Relaxed structures from a DFT study of CNH adsorbed on Co/Si-terminated CoSi(100)

They can include metastable forms and reference structures, such as a clean host or a free molecule. Learned potentials proposed many of the starting structures, and made any amorphous part.

A slab (CCo48HNSi48), relaxed in rev-vdW-DF2 with the first 48 atoms held:
99
Lattice="12.4992 0 0 -3.1248 9.3744 0 0 0 25" pbc="T T F"
Co 0 2.219 6
Co 6.25 2.219 6
Co 3.125 5.344 6
Co 9.374 5.344 6
Co 0 8.469 6
Co 6.25 8.469 6
Si 0.983 0 6.055
Si 7.232 0 6.055
Si 4.107 3.125 6.055
Si 10.357 3.125 6.055
Si 0.983 6.25 6.055
Si 7.232 6.25 6.055
Si 4.687 0.58 6.874
Si 10.937 0.58 6.874
Co 2.468 1.562 6.929
Co 8.718 1.562 6.929
Si 1.562 3.704 6.874
Si 7.812 3.704 6.874
Co -0.657 4.687 6.929
Co 5.593 4.687 6.929
Si -1.562 6.829 6.874
Si 4.687 6.829 6.874
Co 2.468 7.812 6.929
Co 8.718 7.812 6.929
Co 4.687 2.468 8.21
Co 10.937 2.468 8.21
Co 1.562 5.593 8.21
Co 7.812 5.593 8.21
Co -1.562 8.718 8.21
Co 4.687 8.718 8.21
Si 0.58 1.562 8.264
Si 6.829 1.562 8.264
Si 3.704 4.687 8.264
Si 9.954 4.687 8.264
Si 0.58 7.812 8.264
Si 6.829 7.812 8.264
Co 5.344 0 9.139
Co 11.594 0 9.139
Si 3.125 0.983 9.084
Si 9.374 0.983 9.084
Co 2.219 3.125 9.139
Co 8.469 3.125 9.139
Si 0 4.107 9.084
Si 6.25 4.107 9.084
Co -0.906 6.25 9.139
Co 5.344 6.25 9.139
Si 3.125 7.232 9.084
Si 9.374 7.232 9.084
Co 0.01 2.214 10.42
Co 6.264 2.214 10.424
Co 3.14 5.342 10.421
Co 9.385 5.34 10.428
Co 0.011 8.479 10.432
Co 6.262 8.467 10.426
Si 0.984 0.004 10.501
Si 4.109 3.129 10.489
Si 10.357 3.118 10.495
Si 7.232 6.249 10.493
Si 0.985 6.25 10.485
Si 4.11 9.373 10.494
Si 4.702 0.566 11.302
Si 10.946 0.571 11.305
Co 8.742 1.536 11.316
Si 1.575 3.697 11.302
Si 7.816 3.692 11.305
Co -0.646 4.663 11.3
Co 5.61 4.661 11.308
Si -1.558 6.82 11.306
Si 4.694 6.817 11.304
Co 2.484 7.781 11.311
Co 8.735 7.785 11.313
Co 2.469 1.567 11.351
Co 4.737 2.481 12.595
Co 10.999 2.494 12.626
Co 1.602 5.591 12.594
Co 7.854 5.612 12.61
Co -1.512 8.733 12.621
Co 4.731 8.736 12.611
Si 6.859 1.543 12.844
Si 9.975 4.673 12.834
Si 0.617 7.777 12.845
Si 6.855 7.792 12.847
Si 0.612 1.53 12.86
Si 3.731 4.654 12.85
Co 8.46 3.071 13.412
Si 0.078 4.076 13.442
Co -0.911 6.19 13.418
Co 5.328 6.194 13.408
Co 2.218 9.314 13.407
Co 8.461 9.321 13.408
Si 3.241 0.917 13.475
Si 9.475 0.945 13.476
Co 2.251 3.014 13.544
Si 6.34 4.072 13.475
Si 3.219 7.181 13.471
Si 9.469 7.193 13.476
C 2.301 3.172 15.3
N 2.286 3.244 16.492
H 2.676 3.729 17.286

A slab (CCo48HNSi48), relaxed in rev-vdW-DF2 with the first 48 atoms held:
99
Lattice="12.4992 0 0 -3.1248 9.3744 0 0 0 25" pbc="T T F"
Co 0 2.219 6
Co 6.25 2.219 6
Co 3.125 5.344 6
Co 9.374 5.344 6
Co 0 8.469 6
Co 6.25 8.469 6
Si 0.983 0 6.055
Si 7.232 0 6.055
Si 4.107 3.125 6.055
Si 10.357 3.125 6.055
Si 0.983 6.25 6.055
Si 7.232 6.25 6.055
Si 4.687 0.58 6.874
Si 10.937 0.58 6.874
Co 2.468 1.562 6.929
Co 8.718 1.562 6.929
Si 1.562 3.704 6.874
Si 7.812 3.704 6.874
Co -0.657 4.687 6.929
Co 5.593 4.687 6.929
Si -1.562 6.829 6.874
Si 4.687 6.829 6.874
Co 2.468 7.812 6.929
Co 8.718 7.812 6.929
Co 4.687 2.468 8.21
Co 10.937 2.468 8.21
Co 1.562 5.593 8.21
Co 7.812 5.593 8.21
Co -1.562 8.718 8.21
Co 4.687 8.718 8.21
Si 0.58 1.562 8.264
Si 6.829 1.562 8.264
Si 3.704 4.687 8.264
Si 9.954 4.687 8.264
Si 0.58 7.812 8.264
Si 6.829 7.812 8.264
Co 5.344 0 9.139
Co 11.594 0 9.139
Si 3.125 0.983 9.084
Si 9.374 0.983 9.084
Co 2.219 3.125 9.139
Co 8.469 3.125 9.139
Si 0 4.107 9.084
Si 6.25 4.107 9.084
Co -0.906 6.25 9.139
Co 5.344 6.25 9.139
Si 3.125 7.232 9.084
Si 9.374 7.232 9.084
Co 0.018 2.235 10.433
Co 6.263 2.214 10.427
Co 3.139 5.34 10.419
Co 9.388 5.338 10.427
Co 0.01 8.459 10.424
Co 6.258 8.469 10.427
Si 7.232 0 10.494
Si 4.111 3.122 10.492
Si 10.366 3.13 10.498
Si 0.979 6.243 10.494
Si 7.231 6.25 10.49
Si -2.142 9.373 10.485
Si 4.695 0.563 11.3
Si 10.939 0.581 11.303
Co 2.487 1.523 11.307
Co 8.737 1.544 11.312
Si 1.593 3.694 11.286
Si 7.813 3.696 11.302
Co 5.613 4.661 11.311
Si -1.559 6.824 11.319
Si 4.692 6.818 11.303
Co 2.484 7.776 11.31
Co 8.721 7.801 11.293
Co -0.648 4.69 11.392
Co 4.736 2.482 12.604
Co 10.987 2.488 12.624
Co 1.601 5.59 12.604
Co 7.86 5.628 12.615
Co -1.526 8.729 12.606
Co 4.722 8.738 12.613
Si 6.857 1.54 12.844
Si 3.738 4.675 12.849
Si 9.957 4.663 12.777
Si 0.595 7.789 12.807
Si 6.848 7.81 12.844
Si 0.622 1.523 12.855
Co 2.248 3.057 13.378
Co 8.453 3.079 13.413
Co 5.338 6.199 13.406
Co 2.204 9.307 13.407
Co 8.442 9.343 13.421
Si 3.225 0.93 13.467
Si 9.457 0.956 13.475
Si 0.136 3.947 13.508
Si 6.345 4.073 13.475
Si 3.214 7.18 13.471
Si 9.401 7.248 13.45
Co -0.957 6.251 13.552
C -0.469 4.946 14.951
N -0.801 5.997 15.518
H -0.927 6.253 16.498
